Relaxed point defects in MgSiAs2 (I-42d)

Each is one defect in a periodic cell, named by the atoms that it adds and removes. Nearby atoms may have rearranged, and its site needn't be the most stable one. Unless it was free, the lattice is the bulk crystal's, which may come from another functional.

La in place of one Mg atom (As24LaMg11Si12, charge +1), loosely relaxed in r2SCAN:
48
Lattice="-8.8759 2.9586 -5.3446 -2.9586 8.8759 5.3446 2.9586 8.8759 -5.3446" pbc="T T T"
Mg -5.837 8.748 -8.004
As -7.36 13.024 -6.831
As -4.452 10.583 -6.742
As -7.381 7.169 -6.649
Si -5.821 5.985 -5.359
Mg -8.849 8.897 -5.368
Mg -2.938 8.902 -5.427
Si -5.931 11.813 -5.374
Mg -2.981 14.872 -5.283
Si -5.952 17.81 -5.313
La 2.604 9.146 -4.811
As -1.173 10.305 -4.108
As -4.652 13.29 -4.059
As -7.164 16.203 -4.08
As -4.594 7.487 -4.03
As -7.202 10.382 -3.999
As -6.95 4.651 -3.816
As 1.014 7.005 -3.759
Mg -2.913 11.8 -2.782
Mg -2.974 5.903 -2.718
Si -0.093 8.769 -2.651
Si -5.891 8.927 -2.69
Si -5.923 14.738 -2.711
Mg -3.013 17.747 -2.697
Si -5.846 3.003 -2.587
Mg -8.937 11.826 -2.616
Si -0.009 14.836 -2.614
Mg -8.801 6.075 -2.532
As -1.592 1.861 -1.522
As -4.397 10.182 -1.374
As -1.502 13.494 -1.384
As -4.462 16.03 -1.379
As -1.556 7.588 -1.29
As -7.35 7.736 -1.264
As -7.396 13.511 -1.341
As -4.45 4.31 -1.234
As -10.456 10.22 -1.182
Mg 0.015 11.792 -0.112
Si -3.072 14.671 -0.068
Si -2.913 3.068 0.006
Si -2.993 8.902 0.014
Mg -5.96 11.762 -0.045
As -1.657 10.353 1.301
As -4.301 13.219 1.28
As -1.643 4.493 1.398
As -4.222 7.434 1.39
As -7.641 10.381 1.376
Si -2.905 11.869 2.593

La in place of one Mg atom (As24LaMg11Si12, charge -1), relaxed in r2SCAN:
48
Lattice="-8.8759 2.9586 -5.3446 -2.9586 8.8759 5.3446 2.9586 8.8759 -5.3446" pbc="T T T"
La -5.536 12.072 -9.632
Mg -5.944 8.764 -8.161
Mg -6.063 15.032 -7.824
As -4.569 10.641 -6.888
As -7.428 13.002 -6.849
As -7.401 7.205 -6.741
Mg -2.916 9.022 -5.667
Si -5.993 11.765 -5.396
Si -5.88 6.056 -5.345
As -4.506 7.619 -4.197
As 1.075 7.234 -4.072
As -1.257 10.333 -4.128
As -4.679 13.269 -4.122
As -7.14 16.177 -4.093
As -7.269 10.342 -3.981
As -6.745 5.27 -3.334
Si -5.87 2.906 -2.89
Mg -3.067 5.919 -2.778
Si -0.133 8.764 -2.757
Mg -2.958 11.8 -2.797
Si -5.878 8.892 -2.741
Si -5.948 14.669 -2.726
Mg -8.967 11.787 -2.584
Si 0.007 14.842 -2.592
Mg -2.761 17.633 -2.439
As -4.414 4.131 -1.383
As -4.416 10.167 -1.381
As -1.512 13.474 -1.373
As -4.475 15.936 -1.39
As -1.565 7.55 -1.343
As -7.32 7.656 -1.303
As -7.437 13.479 -1.294
As -1.278 1.62 -1.149
As -10.393 10.173 -1.087
Mg -5.894 5.853 -0.116
Mg -0.014 11.76 -0.09
Si -2.874 2.95 -0.034
Mg -0.016 5.891 -0.027
Si -3.006 8.85 -0.009
Mg -5.971 11.708 0.017
Si -3.093 14.624 -0.038
Si -8.755 8.872 0.072
As -1.686 10.306 1.315
As -1.72 4.495 1.38
As -4.246 7.354 1.354
As -4.308 13.185 1.359
As -7.414 10.141 1.513
Si -2.956 11.77 2.684

La in place of one Mg atom (As24LaMg11Si12, charge -3), loosely relaxed in r2SCAN:
48
Lattice="-8.8759 2.9586 -5.3446 -2.9586 8.8759 5.3446 2.9586 8.8759 -5.3446" pbc="T T T"
La -5.415 12.375 -9.575
Mg -5.937 8.744 -8.149
Mg -6.237 15.119 -7.384
As -4.508 10.565 -6.884
As -7.536 12.948 -6.779
As -7.405 7.175 -6.718
Mg -3.036 8.827 -5.567
Si -5.952 11.756 -5.467
Si -6.189 5.634 -5.222
As -4.608 13.321 -4.303
As -4.729 7.355 -4.204
As -1.267 10.269 -4.154
As -7.078 16.235 -4.181
As 1.185 7.308 -4.115
As -7.223 10.365 -4.035
Si -5.878 2.979 -2.88
Mg -2.933 11.857 -2.903
Mg -3.08 5.866 -2.802
Si -0.133 8.713 -2.771
Si -5.875 8.885 -2.782
Si -5.863 14.661 -2.828
As -6.933 5.312 -2.693
Mg -8.894 11.864 -2.59
Mg -2.759 17.689 -2.527
As -4.369 10.186 -1.476
As -4.426 15.99 -1.467
As -1.583 7.503 -1.369
As -1.496 13.518 -1.421
As -7.39 13.586 -1.396
As -4.318 4.099 -1.338
As -7.358 7.866 -1.262
As -1.246 1.604 -1.203
As -10.447 10.339 -1.122
Mg -5.877 5.921 -0.319
Si -2.993 8.874 -0.06
Mg -5.986 11.771 -0.141
Mg -0.051 11.8 -0.06
Si -3.041 14.708 -0.073
Si -2.819 2.897 -0.03
Mg -0.005 5.859 -0.021
Si -8.803 9.095 0.05
As -4.253 7.375 1.283
As -1.7 10.33 1.305
As -4.3 13.224 1.258
As -1.662 4.436 1.451
As -7.393 10.255 1.493
Si -2.921 6.009 2.705
Si -2.975 11.834 2.656

La in place of one Mg atom (As24LaMg11Si12, charge -2, atomic moments summing to 0.4 μB), loosely relaxed in r2SCAN:
48
Lattice="-8.8759 2.9586 -5.3446 -2.9586 8.8759 5.3446 2.9586 8.8759 -5.3446" pbc="T T T"
La -5.443 12.416 -9.664
Mg -5.957 8.749 -8.269
Si -2.847 11.908 -7.692
Mg -6.075 15.038 -7.237
As -7.43 7.235 -6.816
As -4.52 10.479 -6.821
As -7.498 12.897 -6.839
Mg -3.02 8.77 -5.489
Si -6.172 5.688 -5.414
Si -5.994 11.729 -5.441
Si 0.329 11.627 -5.193
As -4.655 13.294 -4.268
As -7.103 16.226 -4.261
As -4.747 7.324 -4.199
As 1.184 7.349 -4.179
As -1.251 10.216 -4.1
As -7.246 10.323 -4.038
Mg -2.911 11.857 -2.915
Si -5.891 14.713 -2.858
Mg -3.147 5.818 -2.751
Si -5.866 8.877 -2.784
Si -0.15 8.641 -2.75
Mg -8.934 11.865 -2.68
As -6.746 5.156 -2.642
As -4.375 10.198 -1.49
As -7.419 13.588 -1.489
As -1.511 13.553 -1.463
As -4.446 16.04 -1.527
As -1.239 1.559 -1.326
As -1.607 7.451 -1.343
As -7.286 7.9 -1.176
As -10.476 10.363 -1.164
As -4.143 4.079 -1.027
Mg -5.865 5.893 -0.215
Mg -5.98 11.838 -0.193
Mg -0.058 11.783 -0.194
Si -3.002 8.877 -0.083
Si -3.051 14.749 -0.129
Mg -0.047 5.8 0.008
Si -8.868 9.119 0.007
As -1.698 10.359 1.23
As -4.325 13.278 1.222
As -4.275 7.425 1.284
As -7.619 10.524 1.437
As -1.576 4.357 1.595
Si -2.987 11.854 2.577
Si -2.933 6.044 2.681
Mg -5.864 8.947 2.661

La in place of one Mg atom (As24LaMg11Si12, atomic moments summing to 0.3 μB), relaxed in r2SCAN:
48
Lattice="-8.8759 2.9586 -5.3446 -2.9586 8.8759 5.3446 2.9586 8.8759 -5.3446" pbc="T T T"
La -5.637 12.001 -9.752
Mg -5.956 8.711 -8.146
Mg -5.989 14.994 -7.806
As -4.541 10.603 -6.899
As -7.407 12.989 -6.862
As -7.402 7.177 -6.685
Mg -2.92 8.977 -5.608
Si -5.822 6.032 -5.36
Si -5.969 11.777 -5.412
As -4.513 7.591 -4.142
As -1.254 10.316 -4.105
As -4.677 13.273 -4.122
As -7.158 16.179 -4.126
As 1.045 7.177 -4.023
As -7.228 10.351 -4.008
As -6.707 5.08 -3.401
Mg -2.957 11.802 -2.803
Si -5.815 2.96 -2.696
Mg -3.035 5.918 -2.737
Si -0.134 8.751 -2.739
Si -5.868 8.916 -2.725
Si -5.951 14.697 -2.748
Mg -8.951 11.798 -2.638
Si -0.022 14.835 -2.613
Mg -2.849 17.7 -2.522
As -4.402 10.175 -1.375
As -1.527 13.476 -1.384
As -4.48 15.957 -1.412
As -4.366 4.168 -1.266
As -1.553 7.556 -1.312
As -7.312 7.691 -1.291
As -7.426 13.48 -1.333
As -1.331 1.63 -1.194
As -10.403 10.178 -1.175
Mg -5.902 5.897 -0.064
Mg -0.018 11.756 -0.13
Si -3.111 14.622 -0.058
Si -2.85 2.939 0.034
Mg -0.015 5.893 -0.002
Si -8.82 8.895 0.027
Si -2.998 8.866 0
Mg -5.952 11.745 -0.017
As -1.683 10.328 1.308
As -1.688 4.476 1.423
As -4.25 7.386 1.356
As -7.521 10.27 1.438
As -4.312 13.191 1.362
Si -2.951 11.778 2.683

La in place of one Mg atom (As24LaMg11Si12, charge +2, atomic moments summing to 0.5 μB), loosely relaxed in r2SCAN:
48
Lattice="-8.8759 2.9586 -5.3446 -2.9586 8.8759 5.3446 2.9586 8.8759 -5.3446" pbc="T T T"
La -6.236 11.907 -9.954
Mg -5.815 8.674 -8.05
As -7.39 13.026 -6.872
As -4.523 10.61 -6.849
As -7.37 7.215 -6.62
Mg -2.987 8.92 -5.519
Si -5.791 6.039 -5.354
Si -5.972 11.811 -5.402
Mg -8.863 8.915 -5.31
As -1.224 10.302 -4.162
As -4.657 13.279 -4.117
As -7.142 16.181 -4.135
As -4.572 7.54 -4.022
As -7.211 10.41 -3.977
As -6.967 4.676 -3.869
As 0.816 6.859 -3.665
Mg -2.944 11.789 -2.817
Si -5.923 14.715 -2.759
Mg -3.014 5.954 -2.678
Si -5.877 8.972 -2.673
Si -5.855 3.024 -2.63
Mg -8.812 6.096 -2.566
Si -0.191 8.816 -2.645
Mg -8.939 11.838 -2.558
Si -0.006 14.855 -2.619
As -1.466 1.794 -1.357
As -1.497 13.476 -1.431
As -4.483 16.026 -1.433
As -7.327 7.733 -1.293
As -4.397 10.231 -1.326
As -7.378 13.539 -1.323
As -4.443 4.293 -1.249
As -1.584 7.606 -1.238
As -10.463 10.213 -1.146
Si -3.085 14.652 -0.194
Mg 0.002 11.785 -0.127
Si -2.901 3.057 0.009
Si -8.872 8.921 0.014
Mg -5.964 11.813 0.001
Mg -5.921 6.005 0.052
Si -3.004 8.939 0.062
As -1.636 10.369 1.339
As -1.674 4.503 1.405
As -4.232 7.454 1.407
As -7.622 10.378 1.393
As -4.222 13.296 1.378
Mg -5.921 8.92 2.704
Si -2.865 11.847 2.673

La in place of one Mg atom (As24LaMg11Si12, charge +2, atomic moments summing to 0.5 μB), relaxed in HSE06:
48
Lattice="-8.8759 2.9586 -5.3446 -2.9586 8.8759 5.3446 2.9586 8.8759 -5.3446" pbc="T T T"
La -6.216 11.887 -9.935
Mg -5.821 8.677 -8.047
As -7.38 13.019 -6.875
As -4.53 10.62 -6.847
As -7.376 7.21 -6.622
Mg -2.98 8.929 -5.528
Si -5.973 11.811 -5.397
Si -5.797 6.042 -5.35
Mg -8.865 8.917 -5.323
As -1.219 10.306 -4.161
As -4.661 13.28 -4.115
As -7.142 16.182 -4.14
As -4.571 7.549 -4.029
As -7.218 10.41 -3.978
As -6.962 4.674 -3.864
As 0.791 6.851 -3.636
Mg -2.944 11.789 -2.819
Si -5.923 14.721 -2.758
Mg -3.018 5.954 -2.679
Si -0.184 8.822 -2.65
Si -5.877 8.977 -2.68
Si -5.86 3.023 -2.626
Mg -8.817 6.087 -2.564
Mg -8.941 11.833 -2.562
As -1.499 13.482 -1.437
As -4.478 16.026 -1.434
As -1.449 1.791 -1.328
As -7.327 7.74 -1.296
As -4.4 10.231 -1.326
As -7.387 13.55 -1.329
As -4.438 4.277 -1.247
As -1.586 7.608 -1.242
As -10.465 10.192 -1.147
Si -3.076 14.655 -0.181
Mg 0.005 11.787 -0.144
Si -2.899 3.05 0.021
Mg -5.927 5.992 0.043
Si -8.867 8.924 0.02
Mg -5.967 11.823 -0.002
Si -3.006 8.941 0.06
As -1.632 10.368 1.326
As -1.666 4.504 1.405
As -4.239 7.45 1.394
As -7.625 10.386 1.393
As -4.22 13.299 1.389
Si -2.97 5.98 2.713
Mg -5.917 8.926 2.708
Si -2.862 11.841 2.668

La in place of one Mg atom (As24LaMg11Si12, charge +1), relaxed in HSE06:
48
Lattice="-8.8759 2.9586 -5.3446 -2.9586 8.8759 5.3446 2.9586 8.8759 -5.3446" pbc="T T T"
Mg -5.837 8.74 -8
As -7.353 13.025 -6.834
As -7.387 7.169 -6.651
As -4.466 10.594 -6.748
Si -5.828 5.986 -5.356
Mg -8.855 8.903 -5.374
Mg -2.936 8.921 -5.436
Si -5.936 11.816 -5.372
Mg -2.989 14.861 -5.286
Si -5.929 17.8 -5.301
La 2.669 9.083 -4.862
As -1.176 10.316 -4.1
As -4.659 13.289 -4.054
As -7.162 16.199 -4.089
As -4.589 7.494 -4.044
As -7.203 10.38 -4.001
As -6.953 4.653 -3.805
As 1.008 7.022 -3.741
Mg -2.916 11.804 -2.777
Mg -2.975 5.908 -2.718
Si -0.092 8.789 -2.652
Si -5.884 8.929 -2.699
Si -5.922 14.745 -2.71
Mg -3.017 17.747 -2.696
Si -5.851 3.008 -2.578
Mg -8.931 11.819 -2.625
Si -0.018 14.825 -2.628
Mg -8.812 6.068 -2.534
As -1.595 1.856 -1.497
As -4.402 10.183 -1.37
As -7.405 13.521 -1.35
As -1.508 13.504 -1.374
As -4.464 16.029 -1.372
As -1.562 7.598 -1.289
As -7.344 7.738 -1.273
As -4.442 4.302 -1.23
As -10.441 10.176 -1.196
Mg -5.965 11.771 -0.05
Mg 0.016 11.789 -0.124
Si -3.07 14.681 -0.053
Si -2.913 3.063 0.026
Si -2.999 8.905 0.019
As -1.659 10.355 1.302
As -4.302 13.218 1.288
As -1.641 4.497 1.401
As -4.228 7.43 1.386
As -7.641 10.396 1.379
Si -2.91 11.864 2.601

La in place of one Mg atom (As24LaMg11Si12, atomic moments summing to 0.3 μB), relaxed in HSE06:
48
Lattice="-8.8759 2.9586 -5.3446 -2.9586 8.8759 5.3446 2.9586 8.8759 -5.3446" pbc="T T T"
La -5.66 11.982 -9.765
Mg -5.954 8.723 -8.142
Mg -5.982 14.971 -7.843
As -4.546 10.614 -6.9
As -7.398 12.984 -6.866
As -7.399 7.168 -6.689
Mg -2.918 8.984 -5.609
Si -5.821 6.02 -5.37
Si -5.963 11.791 -5.408
As -4.522 7.581 -4.157
As -1.254 10.314 -4.092
As -4.669 13.278 -4.113
As -7.156 16.186 -4.116
As 1.032 7.183 -3.997
As -7.213 10.358 -4.005
As -6.683 5.049 -3.415
Mg -2.951 11.808 -2.784
Si -5.809 2.968 -2.661
Mg -3.043 5.922 -2.738
Si -0.133 8.758 -2.723
Si -5.866 8.901 -2.732
Si -5.942 14.707 -2.743
Mg -8.954 11.789 -2.64
Si -0.036 14.844 -2.63
Mg -2.872 17.718 -2.533
As -4.41 10.163 -1.374
As -1.515 13.491 -1.373
As -4.468 15.956 -1.396
As -4.351 4.166 -1.251
As -1.558 7.559 -1.305
As -7.315 7.681 -1.304
As -7.422 13.485 -1.348
As -1.324 1.625 -1.192
As -10.428 10.165 -1.178
Mg -5.9 5.893 -0.061
Mg -0.001 11.76 -0.134
Si -2.839 2.926 0.05
Mg -0.003 5.902 -0.005
Si -8.836 8.888 0.011
Si -3 8.869 0.002
Mg -5.956 11.751 -0.02
Si -3.1 14.62 -0.04
As -4.265 7.401 1.348
As -1.675 10.329 1.299
As -1.69 4.488 1.416
As -7.561 10.286 1.42
As -4.317 13.187 1.375
Si -2.943 11.767 2.677

La in place of one Mg atom (As24LaMg11Si12, charge -1), loosely relaxed in HSE06:
48
Lattice="-8.8759 2.9586 -5.3446 -2.9586 8.8759 5.3446 2.9586 8.8759 -5.3446" pbc="T T T"
La -5.554 12.072 -9.618
Mg -5.951 8.776 -8.172
Mg -6.064 15.026 -7.85
As -4.579 10.65 -6.899
As -7.415 12.998 -6.849
As -7.392 7.207 -6.746
Mg -2.917 9.035 -5.673
Si -5.988 11.771 -5.395
Si -5.88 6.054 -5.35
As -4.517 7.622 -4.211
As 1.052 7.245 -4.067
As -1.248 10.321 -4.118
As -4.696 13.277 -4.108
As -7.132 16.183 -4.09
As -7.248 10.344 -3.976
As -6.727 5.267 -3.336
Si -5.874 2.898 -2.902
Mg -3.079 5.92 -2.783
Mg -2.956 11.802 -2.798
Si -0.132 8.765 -2.734
Si -5.876 8.88 -2.735
Si -5.947 14.686 -2.706
Mg -8.973 11.778 -2.585
Si 0.002 14.851 -2.597
Mg -2.754 17.634 -2.441
As -4.416 4.118 -1.397
As -4.419 10.167 -1.384
As -1.505 13.479 -1.376
As -4.463 15.942 -1.372
As -1.569 7.54 -1.337
As -7.321 7.641 -1.305
As -7.443 13.481 -1.297
As -1.273 1.624 -1.139
As -10.408 10.165 -1.072
Mg -5.892 5.838 -0.113
Mg -0.004 11.763 -0.095
Si -2.883 2.943 -0.031
Mg -0.004 5.893 -0.022
Si -3.004 8.854 -0.018
Mg -5.972 11.714 0.019
Si -3.085 14.613 -0.033
Si -8.754 8.872 0.065
As -4.242 7.358 1.34
As -1.687 10.307 1.306
As -1.733 4.503 1.369
As -4.305 13.182 1.375
As -7.417 10.136 1.511
Si -2.945 11.764 2.688

La in place of one Mg atom (As24LaMg11Si12, charge -2, atomic moments summing to 0.3 μB), relaxed in HSE06:
48
Lattice="-8.8759 2.9586 -5.3446 -2.9586 8.8759 5.3446 2.9586 8.8759 -5.3446" pbc="T T T"
La -5.415 12.395 -9.652
Mg -5.956 8.771 -8.277
Si -2.86 11.904 -7.688
Mg -6.066 15.019 -7.282
As -7.42 7.23 -6.825
As -4.518 10.482 -6.796
As -7.489 12.889 -6.827
Mg -3.024 8.761 -5.469
Si -6.186 5.675 -5.431
Si -5.986 11.733 -5.424
Si 0.319 11.628 -5.194
As -4.662 13.308 -4.255
As -7.099 16.239 -4.252
As -4.772 7.3 -4.211
As 1.187 7.381 -4.194
As -1.241 10.216 -4.088
As -7.245 10.323 -4.027
Mg -2.911 11.861 -2.91
Si -5.888 14.736 -2.85
Si -5.873 8.858 -2.791
Mg -3.162 5.818 -2.749
Si -0.142 8.645 -2.737
Mg -8.939 11.859 -2.672
As -6.72 5.16 -2.649
As -4.376 10.177 -1.502
As -7.421 13.601 -1.494
As -1.499 13.556 -1.457
As -4.429 16.043 -1.512
As -1.229 1.559 -1.31
As -1.613 7.452 -1.345
As -7.296 7.892 -1.177
As -10.505 10.346 -1.163
As -4.154 4.067 -1.031
Mg -5.869 5.886 -0.216
Mg -5.978 11.84 -0.206
Mg -0.043 11.786 -0.187
Si -3.001 8.88 -0.082
Si -3.035 14.747 -0.118
Mg -0.036 5.803 0.002
Si -8.876 9.122 0.007
As -1.7 10.363 1.23
As -4.325 13.281 1.23
As -4.276 7.426 1.275
As -7.635 10.546 1.419
As -1.577 4.36 1.584
Mg -5.872 8.961 2.644
Si -2.985 11.852 2.576
Si -2.943 6.04 2.665

La in place of one Mg atom (As24LaMg11Si12, charge -3), relaxed in HSE06:
48
Lattice="-8.8759 2.9586 -5.3446 -2.9586 8.8759 5.3446 2.9586 8.8759 -5.3446" pbc="T T T"
La -5.413 12.376 -9.569
Mg -5.938 8.753 -8.144
Mg -6.237 15.104 -7.415
As -4.5 10.581 -6.888
As -7.537 12.937 -6.769
As -7.395 7.161 -6.712
Mg -3.05 8.821 -5.558
Si -5.944 11.763 -5.464
Si -6.201 5.608 -5.229
As -4.613 13.335 -4.303
As -4.758 7.33 -4.215
As -7.075 16.245 -4.175
As 1.185 7.327 -4.118
As -1.267 10.261 -4.146
As -7.212 10.368 -4.031
Si -5.879 2.978 -2.896
Mg -2.935 11.861 -2.9
Mg -3.098 5.865 -2.797
Si -0.136 8.713 -2.76
Si -5.882 8.868 -2.788
Si -5.857 14.681 -2.829
As -6.913 5.306 -2.687
Mg -8.89 11.867 -2.584
Mg -2.756 17.689 -2.532
As -4.375 10.169 -1.484
As -4.419 15.992 -1.454
As -1.589 7.501 -1.364
As -1.489 13.528 -1.421
As -7.389 13.612 -1.404
As -4.326 4.079 -1.347
As -7.366 7.859 -1.265
As -1.239 1.609 -1.197
As -10.454 10.33 -1.113
Mg -5.871 5.916 -0.323
Mg -5.988 11.784 -0.153
Si -2.99 8.879 -0.058
Mg -0.043 11.806 -0.057
Si -3.031 14.708 -0.064
Si -2.827 2.887 -0.023
Mg 0.005 5.86 -0.022
Si -8.806 9.094 0.054
As -4.245 7.376 1.277
As -1.699 10.334 1.305
As -4.299 13.229 1.267
As -1.674 4.44 1.438
As -7.391 10.263 1.486
Si -2.921 6.016 2.703
Si -2.97 11.834 2.655

Al in place of one Mg atom (AlAs48Mg23Si24, charge +1), relaxed in r2SCAN:
96
Lattice="-5.9172 5.9172 -10.6891 -8.8759 -8.8759 -5.3446 -8.8759 8.8759 5.3446" pbc="T T T"
As -13.182 -1.535 -14.72
Mg -14.806 0.012 -13.327
As -13.328 -4.233 -11.999
As -19.289 1.743 -12.033
As -13.297 1.686 -12.01
Si -14.791 -2.953 -10.661
Mg -17.784 0.038 -10.689
Si -14.796 2.952 -10.69
Si -8.837 2.987 -10.732
Mg -17.739 5.921 -10.681
Mg -11.837 5.91 -10.683
Mg -11.807 0.028 -10.645
As -16.055 1.475 -9.358
As -13.534 4.432 -9.354
As -7.529 4.496 -9.378
As -10.153 -4.473 -9.336
As -13.517 -1.476 -9.338
As -10.081 1.541 -9.34
As -19.455 4.45 -9.342
As -16.047 7.407 -9.347
As -10.134 7.387 -9.336
Mg -11.822 -2.958 -8.011
Si -14.792 0.001 -8.015
Si -8.863 0.007 -8.013
Mg -5.903 2.943 -7.989
Mg -17.745 2.953 -8.022
Mg -11.829 2.97 -8.02
Si -20.739 5.89 -8.001
Si -14.792 5.916 -8.016
Si -8.845 5.949 -7.997
Mg -17.758 8.853 -8.009
Mg -11.846 8.88 -8.014
As -10.294 -7.268 -6.657
As -16.257 -1.279 -6.682
As -10.35 -1.256 -6.684
As -13.306 1.27 -6.697
As -7.4 1.268 -6.666
As -10.316 4.639 -6.69
As -16.278 4.65 -6.685
As -19.265 7.18 -6.673
As -13.301 7.17 -6.688
As -16.259 10.568 -6.698
As -7.394 7.203 -6.644
Mg -14.756 -2.99 -5.381
Si -11.838 0.006 -5.352
Mg -14.781 2.961 -5.364
Si -11.813 5.912 -5.357
Mg -14.793 8.855 -5.353
Mg -8.88 -2.954 -5.344
Si -5.91 -0.004 -5.345
Mg -8.871 2.952 -5.309
Si -17.773 5.893 -5.345
Si -11.871 11.87 -5.309
Al -14.79 14.792 -5.343
As -10.566 -4.438 -3.989
As -13.099 -1.49 -4.027
As -7.183 -1.477 -4.006
As -16.479 1.463 -4.039
As -10.575 1.467 -3.996
As -4.654 1.477 -4.004
As -13.083 4.431 -4.023
As -7.17 4.439 -3.981
As -16.508 7.387 -4.022
As -10.568 7.401 -4.018
As -13.116 10.351 -4.01
Si -5.927 -2.968 -2.675
Si -11.843 -2.945 -2.665
Mg -14.777 0.011 -2.705
Mg -8.87 0.006 -2.656
Mg -2.967 -0.022 -2.699
Si -17.717 2.931 -2.683
Si -5.905 2.949 -2.656
Si -11.83 2.958 -2.67
Mg -14.788 5.915 -2.702
Mg -8.88 5.923 -2.67
Si -11.837 8.869 -2.676
As -4.437 -1.692 -1.351
As -16.278 4.222 -1.351
As -10.356 10.139 -1.353
As -10.354 -1.694 -1.334
As -13.313 1.679 -1.34
As -7.389 1.704 -1.312
As -10.36 4.23 -1.335
As -4.364 4.169 -1.346
As -13.32 7.603 -1.343
Si -14.829 2.924 -0.039
Si -2.921 2.919 0.041
Si -8.877 2.98 0.008
Mg -11.877 5.878 0
Si -8.877 8.865 -0.028
Mg -11.836 11.815 -0.002
As -7.6 4.47 1.343
As -10.16 7.391 1.298
As -13.579 4.371 1.352
Si -8.903 5.944 2.658
As -7.454 7.267 4.028

Al in place of one Mg atom (AlAs48Mg23Si24, atomic moments summing to 0.2 μB), relaxed in r2SCAN:
96
Lattice="-5.9172 5.9172 -10.6891 -8.8759 -8.8759 -5.3446 -8.8759 8.8759 5.3446" pbc="T T T"
As -13.173 -1.548 -14.745
Mg -14.804 -0.003 -13.357
As -13.325 -4.244 -11.996
As -19.253 1.721 -12.023
As -13.301 1.686 -12.032
Si -14.788 -2.954 -10.672
Mg -17.763 0.025 -10.683
Mg -11.815 0.02 -10.666
Si -14.79 2.955 -10.698
Si -8.849 2.976 -10.724
Mg -17.746 5.919 -10.685
Mg -11.825 5.916 -10.683
As -16.051 1.483 -9.358
As -13.527 4.435 -9.359
As -7.531 4.506 -9.409
As -16.048 7.406 -9.354
As -10.151 -4.472 -9.33
As -13.517 -1.475 -9.345
As -10.1 1.518 -9.347
As -19.451 4.436 -9.343
As -10.132 7.403 -9.34
Mg -11.827 -2.958 -8.014
Si -14.789 0.004 -8.02
Si -8.87 0.002 -8.016
Mg -17.747 2.949 -8.017
Mg -11.828 2.964 -8.024
Mg -5.901 2.961 -8.02
Si -20.745 5.876 -8.014
Si -14.79 5.919 -8.02
Si -8.833 5.959 -8.019
Mg -17.758 8.858 -8.014
Mg -11.833 8.888 -8.013
As -16.262 -1.274 -6.692
As -10.351 -1.261 -6.68
As -13.301 1.264 -6.694
As -7.388 1.271 -6.689
As -10.315 4.644 -6.715
As -16.277 4.651 -6.688
As -19.265 7.177 -6.693
As -13.299 7.176 -6.693
As -16.27 10.565 -6.697
As -10.289 -7.258 -6.647
As -7.386 7.204 -6.649
Mg -14.772 -2.972 -5.371
Mg -8.873 -2.959 -5.35
Mg -14.779 2.959 -5.37
Si -17.779 5.895 -5.352
Si -11.806 5.912 -5.369
Mg -14.793 8.861 -5.355
Si -11.811 -5.934 -5.321
Si -11.837 0.002 -5.342
Si -5.907 0.002 -5.345
Mg -8.872 2.952 -5.338
Si -11.855 11.849 -5.32
As -16.477 1.467 -4.054
As -10.564 -4.437 -4.002
As -13.104 -1.486 -4.008
As -7.183 -1.473 -4.009
As -10.567 1.471 -4
As -4.649 1.471 -3.985
As -13.078 4.432 -4.033
As -7.178 4.436 -4.004
As -16.509 7.386 -4.025
As -10.563 7.395 -4.02
As -13.108 10.345 -4.01
Si -11.832 -2.956 -2.667
Si -5.914 -2.961 -2.681
Mg -14.803 0.008 -2.692
Mg -8.866 0.009 -2.657
Mg -2.944 -0.026 -2.682
Si -17.706 2.927 -2.678
Si -11.83 2.957 -2.673
Si -5.914 2.962 -2.662
Mg -14.783 5.915 -2.705
Mg -8.875 5.918 -2.676
Si -11.836 8.864 -2.679
As -13.315 1.676 -1.352
As -16.262 4.22 -1.353
As -10.361 10.137 -1.352
As -10.351 -1.69 -1.338
As -4.433 -1.693 -1.348
As -7.385 1.707 -1.313
As -10.355 4.23 -1.338
As -4.399 4.197 -1.344
As -13.319 7.603 -1.341
Al -17.746 0.001 -0.015
Si -14.812 2.928 -0.032
Si -8.87 2.984 0.011
Mg -11.866 5.885 -0.005
Si -8.877 8.867 -0.032
Mg -11.837 11.811 0.009
As -13.56 4.39 1.343
As -10.157 7.389 1.287
As -7.601 4.473 1.356
Si -8.912 5.947 2.667
As -7.46 7.255 4.046

Al in place of one Mg atom (AlAs24Mg11Si12, charge +1), relaxed in HSE06:
48
Lattice="-8.8759 2.9586 -5.3446 -2.9586 8.8759 5.3446 2.9586 8.8759 -5.3446" pbc="T T T"
Mg -5.904 8.871 -7.995
Si -2.979 11.786 -7.995
Mg -5.95 14.808 -8.02
As -7.41 7.175 -6.679
As -7.385 13.115 -6.66
As -4.442 10.542 -6.635
Si -5.952 5.884 -5.375
Mg -2.992 8.829 -5.282
Al 2.951 8.879 -5.346
Si -5.919 11.837 -5.339
Si 0.001 11.812 -5.332
Mg -8.866 14.817 -5.348
Si -5.949 17.787 -5.326
As -7.25 4.369 -4.025
As -4.73 7.337 -3.969
As 1.332 7.453 -4.036
As -7.18 10.346 -4.016
As -1.253 10.339 -4.004
As -4.665 13.329 -4.01
As -7.177 16.285 -3.993
Mg -2.955 5.905 -2.688
Si -5.944 8.878 -2.661
Si 0.027 8.906 -2.664
Mg -2.968 11.839 -2.697
Mg -8.863 11.854 -2.707
Si -5.915 14.801 -2.662
Mg -2.972 17.727 -2.705
As -4.422 4.199 -1.354
As -1.464 7.602 -1.378
As -4.439 10.145 -1.353
As -1.477 13.528 -1.359
As -1.432 1.624 -1.316
As -7.455 7.644 -1.342
As -10.417 10.227 -1.317
As -7.399 13.52 -1.34
As -4.44 16.071 -1.314
Si -2.944 8.88 -0.05
Mg -5.934 5.923 -0.032
Mg -0.009 5.922 -0.008
Mg -5.89 11.859 -0.004
Si -2.924 14.805 -0.034
As -1.711 4.46 1.334
As -4.219 7.407 1.283
As -7.617 10.377 1.33
As -1.685 10.352 1.297
As -4.17 13.329 1.35
Si -2.998 5.944 2.654
Si -2.92 11.807 2.66
